Relaxed structures from a DFT study of an adatom of Au on the S face on free-standing monolayer MoSSe (Janus 2H)

They can include metastable forms and reference structures, such as a clean host or a free molecule. Learned potentials proposed many of the starting structures, and made any amorphous part.

A slab (AuMo81S81Se81, net moment 1 μB), relaxed in r2SCAN+rVV10:
244
Lattice="29.1328 0 0 -14.5664 25.2298 0 0 0 19" pbc="T T F"
Se -0.002 1.871 6.764
Se 3.239 1.872 6.763
Se 6.475 1.87 6.766
Se 9.711 1.869 6.767
Se 12.948 1.869 6.768
Se 16.185 1.869 6.768
Se 19.422 1.869 6.768
Se 22.659 1.869 6.767
Se 25.895 1.87 6.767
Se -1.619 4.673 6.767
Se 1.618 4.672 6.768
Se 4.856 4.673 6.767
Se 8.093 4.673 6.767
Se 11.329 4.672 6.768
Se 14.566 4.672 6.768
Se 17.803 4.672 6.768
Se 21.04 4.672 6.768
Se 24.277 4.672 6.767
Se -3.237 7.476 6.768
Se 0 7.476 6.768
Se 3.237 7.476 6.768
Se 6.474 7.476 6.768
Se 9.711 7.476 6.768
Se 12.948 7.476 6.768
Se 16.185 7.476 6.768
Se 19.422 7.476 6.768
Se 22.659 7.476 6.768
Se -4.856 10.279 6.768
Se -1.619 10.279 6.768
Se 1.618 10.279 6.768
Se 4.856 10.279 6.768
Se 8.092 10.279 6.768
Se 11.329 10.279 6.768
Se 14.566 10.279 6.768
Se 17.803 10.279 6.768
Se 21.04 10.279 6.768
Se -6.474 13.082 6.768
Se -3.237 13.082 6.768
Se 0 13.082 6.768
Se 3.237 13.082 6.768
Se 6.474 13.082 6.768
Se 9.711 13.082 6.768
Se 12.948 13.082 6.768
Se 16.185 13.082 6.768
Se 19.422 13.082 6.768
Se -8.092 15.885 6.768
Se -4.856 15.885 6.768
Se -1.619 15.885 6.768
Se 1.619 15.885 6.768
Se 4.856 15.885 6.768
Se 8.092 15.885 6.768
Se 11.329 15.885 6.768
Se 14.566 15.885 6.767
Se 17.803 15.885 6.767
Se -9.71 18.688 6.767
Se -6.474 18.689 6.768
Se -3.237 18.689 6.768
Se 0 18.689 6.768
Se 3.237 18.689 6.768
Se 6.474 18.689 6.768
Se 9.711 18.689 6.768
Se 12.947 18.688 6.767
Se 16.185 18.687 6.767
Se -11.328 21.489 6.763
Se -8.093 21.492 6.768
Se -4.855 21.492 6.768
Se -1.618 21.492 6.768
Se 1.619 21.492 6.768
Se 4.856 21.492 6.768
Se 8.093 21.492 6.768
Se 11.33 21.492 6.768
Se 14.565 21.489 6.763
Se -12.948 24.295 6.757
Se -9.708 24.295 6.762
Se -6.472 24.295 6.767
Se -3.237 24.295 6.768
Se 0 24.295 6.768
Se 3.237 24.295 6.768
Se 6.474 24.295 6.768
Se 9.71 24.295 6.767
Se 12.945 24.296 6.764
Mo 3.24 0.001 8.45
Mo -0.002 0.002 8.452
Mo 6.476 0.001 8.456
Mo 9.711 0 8.458
Mo 12.948 0 8.458
Mo 16.185 0 8.458
Mo 19.422 0 8.458
Mo 22.659 0 8.458
Mo 25.893 0.001 8.458
Mo -1.621 2.805 8.457
Mo 1.619 2.801 8.457
Mo 4.857 2.805 8.457
Mo 8.093 2.804 8.457
Mo 11.329 2.803 8.458
Mo 14.566 2.803 8.458
Mo 17.803 2.803 8.458
Mo 21.04 2.803 8.458
Mo 24.277 2.804 8.458
Mo -3.237 5.607 8.458
Mo 0 5.606 8.458
Mo 3.237 5.606 8.458
Mo 6.474 5.607 8.458
Mo 9.711 5.607 8.458
Mo 12.948 5.607 8.458
Mo 16.185 5.607 8.458
Mo 19.422 5.607 8.458
Mo 22.659 5.607 8.458
Mo -4.856 8.41 8.458
Mo -1.619 8.41 8.458
Mo 1.618 8.41 8.459
Mo 4.855 8.41 8.458
Mo 8.092 8.41 8.458
Mo 11.329 8.41 8.458
Mo 14.566 8.41 8.458
Mo 17.803 8.41 8.458
Mo 21.04 8.41 8.458
Mo -6.474 11.213 8.458
Mo -3.237 11.213 8.458
Mo 0 11.213 8.458
Mo 3.237 11.213 8.458
Mo 6.474 11.213 8.458
Mo 9.711 11.213 8.458
Mo 12.948 11.213 8.458
Mo 16.185 11.213 8.458
Mo 19.422 11.213 8.458
Mo -8.092 14.016 8.458
Mo -4.856 14.016 8.458
Mo -1.618 14.016 8.458
Mo 1.619 14.016 8.458
Mo 4.855 14.016 8.458
Mo 8.092 14.016 8.458
Mo 11.329 14.016 8.458
Mo 14.566 14.016 8.458
Mo 17.803 14.017 8.458
Mo -9.711 16.82 8.458
Mo -6.474 16.82 8.458
Mo -3.237 16.82 8.458
Mo 0 16.82 8.458
Mo 3.237 16.82 8.458
Mo 6.474 16.82 8.458
Mo 9.711 16.82 8.458
Mo 12.948 16.82 8.458
Mo 16.185 16.819 8.458
Mo -11.329 19.621 8.457
Mo -8.093 19.623 8.458
Mo -4.856 19.623 8.459
Mo -1.619 19.623 8.458
Mo 1.618 19.623 8.458
Mo 4.856 19.623 8.458
Mo 8.093 19.623 8.459
Mo 11.33 19.623 8.459
Mo 14.566 19.621 8.457
Mo -12.948 22.423 8.45
Mo -9.713 22.428 8.457
Mo -6.474 22.427 8.458
Mo -3.237 22.426 8.458
Mo 0 22.426 8.458
Mo 3.237 22.426 8.458
Mo 6.474 22.426 8.458
Mo 9.711 22.427 8.459
Mo 12.95 22.428 8.457
S -12.945 24.294 9.949
S -0.002 1.869 9.981
S 3.239 1.868 9.98
S 6.475 1.869 9.98
S 9.711 1.869 9.981
S 12.948 1.869 9.981
S 16.185 1.869 9.981
S 19.422 1.869 9.981
S 22.659 1.869 9.981
S 25.895 1.87 9.981
S -1.619 4.673 9.982
S 1.619 4.67 9.98
S 4.856 4.672 9.981
S 8.093 4.672 9.981
S 11.329 4.672 9.981
S 14.566 4.672 9.981
S 17.803 4.672 9.981
S 21.04 4.672 9.981
S 24.277 4.672 9.981
S -3.237 7.476 9.981
S 0 7.475 9.981
S 3.237 7.475 9.981
S 6.474 7.475 9.981
S 9.711 7.476 9.981
S 12.948 7.476 9.981
S 16.185 7.476 9.981
S 19.422 7.476 9.981
S 22.659 7.476 9.981
S -4.856 10.279 9.981
S -1.619 10.279 9.981
S 1.618 10.279 9.981
S 4.856 10.279 9.981
S 8.092 10.279 9.981
S 11.329 10.279 9.981
S 14.566 10.279 9.981
S 17.803 10.279 9.981
S 21.04 10.279 9.981
S -6.474 13.082 9.981
S -3.237 13.082 9.981
S 0 13.082 9.981
S 3.237 13.082 9.981
S 6.474 13.082 9.981
S 9.711 13.082 9.981
S 12.948 13.082 9.981
S 16.185 13.082 9.981
S 19.422 13.082 9.981
S -8.093 15.885 9.981
S -4.856 15.885 9.981
S -1.619 15.885 9.981
S 1.619 15.885 9.981
S 4.856 15.885 9.981
S 8.092 15.885 9.981
S 11.329 15.885 9.981
S 14.566 15.885 9.981
S 17.803 15.885 9.981
S -9.711 18.688 9.981
S -6.474 18.689 9.981
S -3.237 18.689 9.981
S 0 18.689 9.981
S 3.237 18.689 9.981
S 6.474 18.689 9.981
S 9.711 18.689 9.981
S 12.948 18.688 9.981
S 16.185 18.687 9.98
S -11.331 21.49 9.98
S -8.094 21.493 9.98
S -4.856 21.492 9.981
S -1.618 21.492 9.981
S 1.619 21.492 9.981
S 4.856 21.492 9.981
S 8.093 21.492 9.981
S 11.331 21.493 9.981
S 14.568 21.491 9.981
S -9.71 24.297 9.98
S -6.473 24.296 9.981
S -3.237 24.295 9.981
S 0 24.295 9.981
S 3.237 24.295 9.981
S 6.474 24.295 9.981
S 9.71 24.296 9.982
S 12.947 24.297 9.981
Au -12.845 24.258 12.243

A slab (AuMo36S36Se36, charge -1), relaxed in rev-vdW-DF2:
109
Lattice="19.416 0 0 -9.708 16.8147 0 0 0 19" pbc="T T F"
Se 0 1.858 6.836
Se 3.234 1.865 6.824
Se 6.47 1.867 6.823
Se 9.708 1.867 6.822
Se 12.946 1.867 6.824
Se 16.182 1.865 6.824
Se -1.615 4.664 6.834
Se 1.615 4.664 6.833
Se 4.851 4.672 6.824
Se 8.089 4.671 6.821
Se 11.327 4.671 6.821
Se 14.565 4.672 6.825
Se -3.234 7.474 6.831
Se 0 7.472 6.833
Se 3.234 7.474 6.831
Se 6.469 7.475 6.824
Se 9.708 7.475 6.823
Se 12.947 7.475 6.824
Se -4.858 10.281 6.833
Se -1.619 10.276 6.833
Se 1.619 10.276 6.833
Se 4.858 10.282 6.833
Se 8.091 10.279 6.823
Se 11.324 10.279 6.823
Se -6.481 13.083 6.836
Se -3.243 13.079 6.833
Se 0 13.077 6.831
Se 3.243 13.079 6.834
Se 6.48 13.084 6.837
Se 9.708 13.095 6.826
Se -8.105 15.872 6.826
Se -4.857 15.88 6.823
Se -1.618 15.877 6.824
Se 1.618 15.877 6.825
Se 4.857 15.881 6.824
Se 8.104 15.872 6.827
Mo 6.474 0 8.529
Mo 9.708 -0.001 8.53
Mo 12.942 0 8.53
Mo 1.622 2.795 8.539
Mo 4.855 2.804 8.529
Mo 8.09 2.803 8.528
Mo 11.325 2.803 8.528
Mo 14.561 2.804 8.529
Mo 17.794 2.795 8.54
Mo -3.235 5.604 8.536
Mo 0 5.604 8.54
Mo 3.235 5.604 8.535
Mo 6.471 5.605 8.53
Mo 9.708 5.604 8.527
Mo 12.945 5.605 8.53
Mo -4.854 8.408 8.535
Mo -1.617 8.408 8.539
Mo 1.618 8.408 8.539
Mo 4.854 8.408 8.535
Mo 8.089 8.406 8.529
Mo 11.327 8.406 8.528
Mo -3.237 11.21 8.54
Mo 0 11.209 8.539
Mo 3.237 11.21 8.54
Mo 6.48 11.21 8.539
Mo 9.708 11.216 8.52
Mo 12.936 11.21 8.539
Mo -4.858 14.019 8.539
Mo -1.619 14.012 8.536
Mo 1.619 14.012 8.536
Mo 4.858 14.019 8.54
Mo -6.478 16.811 8.519
Mo 6.478 16.811 8.52
Mo 8.103 14.02 8.555
Mo 11.313 14.019 8.554
Mo 9.708 16.799 8.555
S 0 1.867 10.079
S 3.241 1.861 10.069
S 6.473 1.869 10.06
S 9.708 1.869 10.062
S 12.943 1.869 10.061
S 16.175 1.861 10.069
S -1.619 4.667 10.07
S 1.62 4.666 10.07
S 4.855 4.669 10.066
S 8.09 4.67 10.062
S 11.325 4.671 10.062
S 14.561 4.67 10.067
S -3.237 7.473 10.069
S 0 7.473 10.073
S 3.237 7.472 10.07
S 6.474 7.473 10.066
S 9.708 7.472 10.06
S 12.942 7.473 10.066
S -4.859 10.276 10.07
S -1.618 10.276 10.073
S 1.618 10.275 10.074
S 4.859 10.276 10.07
S 8.099 10.274 10.069
S 11.317 10.274 10.068
S -6.472 13.078 10.079
S -3.239 13.082 10.07
S 0 13.079 10.07
S 3.239 13.081 10.071
S 6.473 13.078 10.079
S 9.708 13.098 10.107
S -8.108 15.869 10.106
S -4.858 15.889 10.069
S -1.619 15.882 10.066
S 1.618 15.882 10.067
S 4.858 15.889 10.07
S 8.109 15.87 10.108
Au 9.704 14.946 12.179

A slab (AuMo81S81Se81, charge -1), relaxed in r2SCAN+rVV10:
244
Lattice="29.1328 0 0 -14.5664 25.2298 0 0 0 19" pbc="T T F"
Se 0 1.859 6.905
Se 3.236 1.867 6.891
Se 6.473 1.869 6.894
Se 9.711 1.868 6.898
Se 12.948 1.868 6.901
Se 16.185 1.868 6.901
Se 19.422 1.867 6.899
Se 22.659 1.868 6.895
Se 25.897 1.867 6.892
Se -1.615 4.664 6.902
Se 1.615 4.664 6.902
Se 4.853 4.673 6.895
Se 8.091 4.673 6.898
Se 11.329 4.672 6.902
Se 14.566 4.672 6.903
Se 17.804 4.672 6.902
Se 21.042 4.673 6.897
Se 24.28 4.673 6.896
Se -3.234 7.474 6.901
Se 0 7.473 6.901
Se 3.235 7.474 6.9
Se 6.472 7.476 6.9
Se 9.71 7.476 6.901
Se 12.948 7.476 6.903
Se 16.185 7.476 6.903
Se 19.423 7.476 6.901
Se 22.661 7.476 6.9
Se -4.854 10.279 6.9
Se -1.618 10.278 6.901
Se 1.618 10.278 6.901
Se 4.854 10.279 6.901
Se 8.091 10.28 6.901
Se 11.328 10.279 6.901
Se 14.566 10.279 6.902
Se 17.804 10.279 6.901
Se 21.042 10.28 6.901
Se -6.473 13.083 6.9
Se -3.236 13.082 6.901
Se 0 13.082 6.901
Se 3.237 13.082 6.901
Se 6.473 13.083 6.901
Se 9.709 13.083 6.9
Se 12.947 13.083 6.898
Se 16.186 13.083 6.899
Se 19.423 13.083 6.9
Se -8.093 15.888 6.899
Se -4.856 15.886 6.901
Se -1.618 15.885 6.901
Se 1.619 15.885 6.901
Se 4.856 15.886 6.901
Se 8.092 15.888 6.901
Se 11.327 15.887 6.896
Se 14.566 15.886 6.894
Se 17.806 15.887 6.895
Se -9.716 18.695 6.902
Se -6.476 18.69 6.901
Se -3.238 18.688 6.901
Se 0 18.688 6.901
Se 3.238 18.688 6.901
Se 6.476 18.69 6.902
Se 9.716 18.695 6.902
Se 12.949 18.691 6.891
Se 16.183 18.69 6.89
Se -11.338 21.497 6.904
Se -8.101 21.493 6.902
Se -4.858 21.491 6.9
Se -1.619 21.491 6.901
Se 1.619 21.491 6.901
Se 4.858 21.491 6.901
Se 8.101 21.493 6.903
Se 11.337 21.497 6.905
Se 14.566 21.51 6.894
Se -12.963 24.286 6.894
Se -9.713 24.296 6.891
Se -6.474 24.292 6.895
Se -3.237 24.293 6.9
Se 0 24.294 6.901
Se 3.237 24.293 6.9
Se 6.474 24.292 6.896
Se 9.713 24.296 6.892
Se 12.963 24.286 6.894
Mo 6.476 0 8.582
Mo 9.71 -0.002 8.588
Mo 12.948 -0.002 8.591
Mo 16.185 -0.002 8.591
Mo 19.423 -0.002 8.588
Mo 22.657 0 8.583
Mo 1.623 2.796 8.591
Mo 4.856 2.805 8.582
Mo 8.092 2.803 8.586
Mo 11.329 2.802 8.59
Mo 14.566 2.802 8.592
Mo 17.804 2.802 8.59
Mo 21.04 2.803 8.586
Mo 24.277 2.805 8.583
Mo 27.51 2.796 8.592
Mo -3.235 5.605 8.589
Mo 0 5.606 8.592
Mo 3.235 5.605 8.589
Mo 6.472 5.607 8.588
Mo 9.709 5.607 8.59
Mo 12.947 5.606 8.592
Mo 16.185 5.606 8.592
Mo 19.423 5.607 8.59
Mo 22.661 5.607 8.587
Mo -4.854 8.41 8.59
Mo -1.617 8.41 8.592
Mo 1.617 8.41 8.591
Mo 4.854 8.41 8.59
Mo 8.091 8.411 8.591
Mo 11.328 8.411 8.592
Mo 14.566 8.411 8.592
Mo 17.805 8.411 8.592
Mo 21.042 8.411 8.591
Mo -6.472 11.214 8.59
Mo -3.236 11.214 8.59
Mo 0 11.214 8.591
Mo 3.236 11.214 8.591
Mo 6.472 11.214 8.591
Mo 9.709 11.214 8.591
Mo 12.947 11.214 8.59
Mo 16.186 11.214 8.59
Mo 19.423 11.214 8.591
Mo -8.091 14.018 8.59
Mo -4.854 14.017 8.59
Mo -1.618 14.017 8.591
Mo 1.618 14.017 8.591
Mo 4.854 14.017 8.591
Mo 8.091 14.018 8.59
Mo 11.328 14.019 8.588
Mo 14.566 14.017 8.586
Mo 17.804 14.019 8.589
Mo -9.711 16.822 8.589
Mo -6.473 16.821 8.59
Mo -3.236 16.819 8.591
Mo 0 16.819 8.591
Mo 3.236 16.819 8.591
Mo 6.473 16.821 8.592
Mo 9.711 16.822 8.589
Mo 12.947 16.819 8.582
Mo 16.186 16.818 8.582
Mo -8.093 19.624 8.592
Mo -4.856 19.622 8.591
Mo -1.618 19.622 8.591
Mo 1.618 19.622 8.591
Mo 4.856 19.622 8.592
Mo 8.093 19.623 8.593
Mo 11.338 19.623 8.592
Mo 14.566 19.628 8.568
Mo 17.795 19.623 8.591
Mo -9.715 22.434 8.591
Mo -6.476 22.426 8.589
Mo -3.238 22.425 8.59
Mo 0 22.425 8.591
Mo 3.237 22.425 8.59
Mo 6.476 22.426 8.59
Mo 9.715 22.434 8.592
Mo 12.962 22.434 8.608
Mo 16.171 22.434 8.607
Mo -11.334 25.227 8.568
Mo 11.334 25.227 8.568
Mo 14.566 25.213 8.608
S 0 1.868 10.12
S 3.242 1.86 10.109
S 6.472 1.868 10.105
S 9.708 1.867 10.111
S 12.947 1.867 10.113
S 16.186 1.867 10.113
S 19.425 1.867 10.111
S 22.661 1.868 10.105
S 25.891 1.86 10.11
S -1.619 4.667 10.113
S 1.619 4.667 10.112
S 4.853 4.669 10.11
S 8.089 4.671 10.111
S 11.327 4.671 10.113
S 14.566 4.671 10.114
S 17.805 4.671 10.113
S 21.043 4.671 10.11
S 24.28 4.67 10.111
S -3.236 7.474 10.113
S 0 7.475 10.115
S 3.235 7.474 10.112
S 6.471 7.474 10.112
S 9.709 7.475 10.113
S 12.947 7.476 10.114
S 16.186 7.476 10.114
S 19.424 7.476 10.113
S 22.661 7.475 10.112
S -4.854 10.279 10.113
S -1.618 10.279 10.113
S 1.618 10.279 10.113
S 4.854 10.279 10.113
S 8.091 10.28 10.113
S 11.328 10.281 10.113
S 14.566 10.281 10.113
S 17.805 10.281 10.113
S 21.042 10.28 10.113
S -6.473 13.083 10.113
S -3.236 13.082 10.113
S 0 13.082 10.114
S 3.236 13.082 10.114
S 6.473 13.083 10.114
S 9.71 13.085 10.112
S 12.948 13.085 10.111
S 16.185 13.085 10.112
S 19.422 13.085 10.112
S -8.093 15.888 10.112
S -4.855 15.886 10.113
S -1.618 15.885 10.114
S 1.618 15.885 10.114
S 4.855 15.886 10.114
S 8.093 15.887 10.113
S 11.331 15.889 10.11
S 14.567 15.888 10.105
S 17.802 15.889 10.11
S -9.716 18.691 10.112
S -6.475 18.689 10.115
S -3.237 18.688 10.113
S 0 18.688 10.114
S 3.237 18.688 10.114
S 6.475 18.689 10.115
S 9.716 18.691 10.113
S 12.958 18.688 10.11
S 16.175 18.688 10.109
S -11.33 21.492 10.12
S -8.097 21.495 10.112
S -4.858 21.492 10.112
S -1.619 21.491 10.113
S 1.619 21.491 10.114
S 4.857 21.492 10.113
S 8.097 21.495 10.113
S 11.33 21.492 10.121
S -9.716 24.304 10.109
S -6.478 24.295 10.11
S -3.239 24.294 10.112
S 0 24.293 10.113
S 3.239 24.294 10.112
S 6.477 24.295 10.111
S 9.716 24.305 10.11
S 14.567 21.513 10.152
S -12.966 24.284 10.152
S 12.967 24.284 10.153
Au 14.563 23.361 12.11
